Relaxed surfaces of FeGaO3 (Pna21)

Miller indices refer to the conventional cell with roughly a = 5.2 Å, b = 8.9 Å, c = 9.5 Å. A slab's termination, or an adsorbate's site, needn't be the most stable one. Unless it was free, the lattice is the bulk crystal's, which may come from another functional.

A (011) slab (16 Fe, 16 Ga and 48 O atoms), relaxed in r2SCAN+U with the first 34 atoms held:
80
Lattice="5.0877 0 0 0 12.8425 0 0 0 26.5163" pbc="T T F"
Fe 3.49 5.355 10.943
Fe 4.142 11.776 10.943
O 2.617 3.473 11.009
O 5.015 9.894 11.009
O 3.353 0.615 11.516
O 4.279 7.036 11.516
Fe 4.214 2.282 11.598
Fe 3.417 8.703 11.598
O 4.994 4.412 12.122
O 2.637 10.833 12.122
Fe 1.598 0.092 12.192
Fe 0.946 6.513 12.192
O 0.81 1.818 12.411
O 1.734 8.239 12.411
Ga 1.61 3.506 12.761
Ga 0.933 9.927 12.761
O 2.45 5.266 13.043
O 0.093 11.687 13.043
O 3.329 2.754 13.473
O 4.302 9.175 13.473
Ga 4.154 4.56 13.899
Ga 3.477 10.981 13.899
O 0.073 6.305 14.064
O 2.471 12.726 14.064
O 0.786 3.794 14.594
O 1.758 10.215 14.594
Ga 3.426 1.335 14.674
Ga 4.206 7.757 14.674
O 0.063 1.015 15.167
Fe 1.67 5.628 15.207
O 2.481 7.436 15.167
Fe 0.873 12.049 15.207
O 3.353 4.782 15.608
O 4.278 11.203 15.608
O 4.109 3.381 7.083
O 3.523 9.802 7.083
O 4.933 0.24 7.633
O 2.699 6.661 7.633
Ga 3.396 4.87 7.79
Ga 4.236 11.291 7.79
Ga 4.124 1.862 8.077
Ga 3.507 8.283 8.077
O 1.697 4.408 8.384
O 0.847 10.829 8.384
O 2.362 1.517 8.643
O 0.182 7.938 8.643
Fe 1.03 6.191 8.849
Fe 1.513 12.612 8.849
O 4.414 5.328 9.309
O 3.218 11.749 9.309
Ga 1.567 2.966 9.485
Ga 0.977 9.387 9.485
O 4.941 2.383 9.767
O 2.69 8.804 9.767
O 1.783 6.145 10.551
O 0.761 12.566 10.551
Ga 0.921 2.476 15.845
Ga 1.623 8.897 15.845
O 2.623 1.914 16.23
O 5.008 8.336 16.23
O 0.79 5.663 16.921
O 1.754 12.085 16.921
O 0.101 2.959 17.428
Fe 4.12 4.899 17.353
O 2.443 9.38 17.428
Fe 3.512 11.32 17.353
Fe 3.488 1.838 17.937
Fe 4.143 8.26 17.937
O 4.315 0.143 18.151
O 3.317 6.564 18.151
O 3.039 3.696 18.394
O 4.592 10.117 18.394
Fe 1.485 6.241 18.629
Fe 1.059 12.663 18.629
Ga 1.306 3.293 18.884
Ga 1.237 9.714 18.884
O 1.848 1.504 19.062
O 0.696 7.926 19.062
O 0.694 4.838 19.554
O 1.85 11.259 19.554

A (010) slab (16 Fe, 16 Ga and 48 O atoms), relaxed in r2SCAN+U:
80
Lattice="5.0877 0 0 0 9.4177 0 0 0 31.8034" pbc="T T F"
O 2.324 1.163 7.008
O 4.68 8.395 7.08
Fe 1.013 0.019 7.571
Ga 3.276 1.926 8.31
Fe 3.819 7.538 8.379
O 3.058 3.805 8.522
O 5.049 1.444 8.568
O 1.969 8.075 8.579
O 5.07 5.845 8.738
Ga 1.529 4.774 8.853
O 2.553 1.318 9.978
O 4.446 8.314 10.025
Ga 0.817 1.86 10.144
Ga 4.088 4.79 10.106
O 2.464 5.874 10.069
O 0.659 3.717 10.16
Fe 1.081 7.399 10.198
Fe 3.449 0.02 11.184
O 0.075 5.968 11.428
O 3.299 3.787 11.534
O 1.8 8.523 11.538
O 5.006 1.259 11.631
Fe 1.641 4.701 11.895
Ga 0.948 0.097 12.932
Fe 4.112 2.683 12.867
Ga 4.215 6.631 12.86
O 4.321 8.484 12.931
O 0.773 3.526 13.043
O 2.487 6.057 13.034
O 2.634 1.205 13.092
O 0.095 1.186 14.345
O 3.337 3.53 14.437
O 5.025 6.049 14.42
Ga 3.487 0.089 14.476
O 1.767 8.48 14.477
Fe 1.585 2.675 14.588
Ga 1.659 6.629 14.583
Fe 4.211 4.697 15.623
O 2.475 1.255 15.796
O 0.799 3.796 15.92
O 4.288 8.505 15.883
O 2.613 5.964 16.007
Fe 0.877 9.406 16.18
Ga 3.429 1.92 17.22
Fe 3.502 7.384 17.216
O 3.32 3.772 17.327
Ga 1.601 4.798 17.327
O 0.062 1.341 17.383
O 1.751 8.239 17.366
O 4.992 5.895 17.458
O 2.454 5.914 18.711
O 2.6 1.348 18.769
O 4.315 8.235 18.761
Ga 0.873 1.922 18.944
O 0.767 3.775 18.872
Ga 4.14 4.806 18.872
Fe 0.976 7.392 18.937
Fe 3.446 9.41 19.908
O 0.082 5.968 20.173
O 3.288 3.814 20.265
O 1.789 8.496 20.269
O 5.013 1.26 20.376
Fe 1.639 4.729 20.619
Fe 4.007 2.69 21.605
O 4.428 8.426 21.643
Ga 1 0.081 21.697
O 2.623 1.166 21.734
Ga 4.27 6.569 21.66
O 0.642 3.605 21.779
O 2.535 6.027 21.826
Ga 3.559 0.066 22.95
O 0.018 1.136 23.066
O 3.118 3.366 23.225
O 0.039 6.153 23.235
O 2.03 8.514 23.281
Fe 1.269 2.829 23.424
Ga 1.812 6.634 23.493
Fe 4.075 4.728 24.233
O 0.407 3.686 24.723
O 2.763 5.872 24.795

A (112) slab (32 Fe, 32 Ga and 96 O atoms), relaxed in r2SCAN+U with the first 66 atoms held:
160
Lattice="10.1055 0 0 -4.9826 12.8836 0 0 0 27.6574" pbc="T T F"
O 5.393 6.051 11.427
O 4.713 12.541 11.376
O -0.398 12.72 11.534
O 0.398 6.221 11.595
Ga -1.989 8.411 11.621
Fe 0.199 10.949 11.721
Ga 4.518 4.285 11.803
Fe 5.733 10.758 11.926
Fe 2.837 0.525 12.032
O 8.789 2.363 12.035
O 6.362 8.879 11.955
O 1.39 8.978 12.065
O 3.788 2.426 12.183
Fe 2.146 6.766 12.247
O 2.111 11.567 12.42
O 2.902 5.026 12.474
O 7.949 5.028 12.472
Ga 5.369 7.494 12.603
O -2.908 11.709 12.617
Ga 9.719 0.929 12.735
Fe 1.811 3.477 12.824
Ga 3.026 9.795 12.801
O 6.213 1.543 13.029
Fe 7.345 3.286 13.029
O 1.334 1.474 13.103
O 3.649 7.899 13.121
Fe -0.607 5.851 13.227
O -1.231 7.83 13.195
O -0.405 10.513 13.497
O 4.642 10.515 13.494
O 5.434 4.026 13.597
Ga 6.972 0.013 13.717
O 0.347 4.232 13.725
Ga 0.405 8.828 13.837
Ga 4.577 2.252 13.98
O 6.299 6.895 14.081
O 1.195 7.047 14.134
O 8.727 0.378 14.161
O 3.592 0.495 14.252
Fe -1.955 11.323 14.266
O 2.831 3.052 14.641
O 2.151 9.541 14.589
O -2.959 9.72 14.747
O 7.942 3.222 14.808
Ga 5.555 5.411 14.834
Fe -2.362 7.95 14.934
Ga 1.957 1.285 15.016
Fe 3.171 7.758 15.139
O 3.8 5.879 15.169
Fe 5.398 10.409 15.246
O 1.245 12.246 15.249
O -1.171 5.979 15.279
O -3.756 12.31 15.397
Fe -0.416 3.766 15.461
O -0.451 8.567 15.633
O 0.34 2.026 15.687
O 5.387 2.028 15.685
Ga 2.807 4.494 15.816
O 4.636 8.709 15.83
Ga 2.175 10.813 15.948
Fe 9.355 0.478 16.038
Ga 0.464 6.795 16.015
Fe 4.783 0.287 16.242
O -1.331 11.427 16.243
O 1.087 4.9 16.335
O 3.895 11.358 16.317
O -0.447 3.377 6.985
O 0.279 9.832 7.13
O 1.507 12.762 7.591
Ga 0.636 2.11 7.684
O 1.285 0.367 7.816
O -1.465 6.53 7.782
Ga -0.545 8.397 7.79
Fe -1.676 4.384 7.867
O 7.134 2.875 8.146
O 2.333 2.681 8.198
Ga 0.616 11.296 8.155
O -2.258 9.004 8.259
Fe 7.619 0.945 8.495
O 3.002 9.178 8.457
O -1.167 11.911 8.613
Fe 3.081 0.863 8.743
Ga 7.117 7.296 8.69
O 1.191 5.327 8.787
O 3.911 11.924 8.944
O 6.338 5.418 8.962
O 5.389 7.952 9.008
Fe 5.589 3.489 9.051
Fe 4.54 9.835 9.123
O -0.537 1.677 9.196
O 0.366 7.996 9.342
Ga -2.157 10.532 9.312
O 4.663 1.841 9.359
Ga 2.204 4.022 9.446
Ga -4.564 12.751 9.493
Fe 4.413 6.502 9.714
O -1.33 4.496 9.823
O 3.955 4.541 9.812
Fe -0.068 6.203 9.766
O -3.911 10.868 9.804
Fe 1.924 8.869 9.948
O 1.292 10.835 9.961
O 2.069 0.581 10.329
O 7.122 0.674 10.322
O -2.143 7.011 10.424
Ga -0.517 2.979 10.518
O 2.929 7.22 10.532
Ga 2.927 11.826 10.596
Ga 7.193 5.275 10.76
O 1.239 3.358 10.935
O -1.287 9.925 10.863
Fe 5.554 1.385 11.045
O 6.16 3.505 11.011
O 3.808 10.038 10.995
Fe 6.932 2.873 16.426
O 6.297 4.867 16.401
O 7.085 7.513 16.737
O 2.072 7.563 16.708
O 2.86 1.038 16.858
O 7.91 1.217 16.929
Ga -0.514 9.883 16.905
Ga -2.123 5.861 17.006
O -1.431 4.019 17.238
Ga -2.985 12.195 17.213
O 3.656 3.924 17.435
O 1.181 10.404 17.39
Fe 5.458 8.213 17.592
O -3.935 10.433 17.552
O -0.483 6.569 17.793
O 0.247 0.042 17.947
O 5.437 0.284 18.012
Fe 5.246 4.858 18.065
Ga 4.375 11.014 18.134
Ga 3.018 2.365 18.222
O 4.514 6.602 18.168
O 6.343 3.117 18.399
O 3.96 9.228 18.446
O 1.245 2.887 18.54
Fe 0.572 4.828 18.491
Fe 2.794 7.589 18.488
O -1.051 9.229 18.515
Fe 7.186 0.709 18.595
Ga -0.003 1.646 18.783
O 7.011 5.549 18.929
Fe -2.649 9.986 19.025
O -2.272 11.831 18.98
O 2.968 11.858 19.036
Ga 7.986 3.739 19.083
O 1.638 6.212 19.208
Fe 1.514 10.571 19.327
Ga 0.155 7.531 19.402
O 8.479 1.857 19.521
O 6.443 8.459 19.46
Fe -0.73 12.818 19.545
O 1.555 8.723 19.597
O 3.66 1.655 19.731
O -0.65 4.457 19.825
Ga -2.592 7.048 19.809
O 0.409 11.622 20.299
O -1.113 7.371 20.68

A (001) slab (16 Fe, 16 Ga and 48 O atoms), relaxed in r2SCAN+U with the first 40 atoms held:
80
Lattice="5.0877 0 0 0 8.7313 0 0 0 32.2004" pbc="T T F"
Ga 4.206 5.7 11.779
Ga 1.662 7.397 11.779
O 2.481 5.844 12.349
O 5.024 7.253 12.349
O 2.617 0.1 12.429
O 0.073 4.265 12.429
O 4.994 1.555 12.497
O 2.45 2.811 12.497
Ga 1.61 1.407 13.596
Ga 4.154 2.958 13.596
Fe 1.67 4.644 13.703
Fe 4.214 8.453 13.703
O 0.81 0.003 14.595
O 3.329 1.418 14.631
O 0.786 2.948 14.631
O 3.353 4.362 14.595
O 0.809 5.837 14.87
O 3.353 7.26 14.87
Fe 4.142 5.697 15.713
Fe 1.598 7.4 15.713
Ga 3.426 1.334 16.488
Ga 0.882 3.032 16.488
O 0.063 1.478 17.058
O 2.607 2.888 17.058
O 5.015 4.466 17.138
O 2.471 8.631 17.138
O 2.637 5.92 17.206
O 0.093 7.177 17.206
Ga 0.933 5.773 18.305
Ga 3.477 7.324 18.305
Fe 0.873 0.278 18.412
Fe 3.417 4.088 18.412
O 1.734 4.369 19.304
O 4.302 5.784 19.34
O 1.758 7.313 19.34
O 4.278 8.728 19.304
O 1.735 1.471 19.578
O 4.279 2.895 19.578
Fe 3.49 1.331 20.422
Fe 0.946 3.035 20.422
O 0.251 1.487 7.601
O 2.795 2.879 7.601
O 5.063 4.498 7.722
O 2.519 8.599 7.722
Ga 3.58 1.29 7.981
Ga 1.036 3.076 7.981
O 2.616 5.752 7.97
O 0.072 7.345 7.97
Ga 0.899 5.831 8.757
Ga 3.443 7.266 8.757
Fe 0.935 0.081 8.867
Fe 3.479 4.285 8.867
O 4.187 0.227 9.71
O 1.643 4.139 9.71
O 4.336 5.808 9.96
O 1.792 7.289 9.96
O 1.698 1.433 10.08
O 4.241 2.933 10.08
Fe 3.426 1.388 11.018
Fe 0.883 2.977 11.018
Ga 4.213 5.708 21.191
Ga 1.67 7.389 21.191
O 5.028 1.501 21.847
O 2.485 2.865 21.847
O 2.624 0.078 21.852
O 0.08 4.287 21.852
O 2.532 5.893 21.904
O 5.076 7.204 21.904
Ga 1.721 1.515 23.087
Ga 4.265 2.851 23.087
Fe 1.727 4.439 23.107
Fe 4.271 8.658 23.107
O 3.385 1.407 23.969
O 0.842 2.958 23.969
O 0.852 0.123 24.052
O 3.396 4.242 24.052
O 1.128 5.739 24.54
O 3.672 7.358 24.54
Fe 4.381 5.637 24.578
Fe 1.837 7.46 24.578

A (001) slab (16 Fe, 16 Ga and 48 O atoms, net moment 6.5 μB), relaxed in r2SCAN+U with the first 40 atoms held:
80
Lattice="5.0877 0 0 0 8.7313 0 0 0 32.2004" pbc="T T F"
Ga 4.206 5.7 11.779
Ga 1.662 7.397 11.779
O 2.481 5.844 12.349
O 5.024 7.253 12.349
O 2.617 0.1 12.429
O 0.073 4.265 12.429
O 4.994 1.555 12.497
O 2.45 2.811 12.497
Ga 1.61 1.407 13.596
Ga 4.154 2.958 13.596
Fe 1.67 4.644 13.703
Fe 4.214 8.453 13.703
O 0.81 0.003 14.595
O 3.329 1.418 14.631
O 0.786 2.948 14.631
O 3.353 4.362 14.595
O 0.809 5.837 14.87
O 3.353 7.26 14.87
Fe 4.142 5.697 15.713
Fe 1.598 7.4 15.713
Ga 3.426 1.334 16.488
Ga 0.882 3.032 16.488
O 0.063 1.478 17.058
O 2.607 2.888 17.058
O 5.015 4.466 17.138
O 2.471 8.631 17.138
O 2.637 5.92 17.206
O 0.093 7.177 17.206
Ga 0.933 5.773 18.305
Ga 3.477 7.324 18.305
Fe 0.873 0.278 18.412
Fe 3.417 4.088 18.412
O 1.734 4.369 19.304
O 4.302 5.784 19.34
O 1.758 7.313 19.34
O 4.278 8.728 19.304
O 1.735 1.471 19.578
O 4.279 2.895 19.578
Fe 3.49 1.331 20.422
Fe 0.946 3.035 20.422
O 0.269 1.419 7.745
O 2.813 2.947 7.745
O 5.056 4.454 7.853
O 2.513 8.643 7.853
O 2.668 5.71 8.009
O 0.124 7.387 8.009
Ga 3.584 1.342 8.172
Ga 1.04 3.024 8.172
Ga 0.931 5.837 8.759
Ga 3.475 7.26 8.759
Fe 0.95 0.059 8.915
Fe 3.494 4.307 8.915
O 4.279 0.172 9.787
O 1.735 4.194 9.787
O 1.757 1.455 10.042
O 4.3 2.911 10.042
O 4.312 5.753 9.951
O 1.768 7.344 9.951
Fe 3.472 1.37 11.039
Fe 0.928 2.995 11.039
Ga 4.214 5.708 21.196
Ga 1.67 7.389 21.196
O 2.628 0.079 21.845
O 5.028 1.505 21.841
O 2.484 2.861 21.841
O 0.084 4.286 21.845
O 2.527 5.886 21.891
O 5.071 7.211 21.891
Ga 1.722 1.514 23.085
Ga 4.266 2.851 23.085
Fe 1.726 4.444 23.112
Fe 4.27 8.653 23.112
O 0.854 0.121 24.045
O 3.387 1.408 23.966
O 0.844 2.958 23.966
O 3.398 4.245 24.045
O 1.128 5.741 24.539
O 3.672 7.356 24.539
Fe 4.381 5.633 24.601
Fe 1.837 7.464 24.601
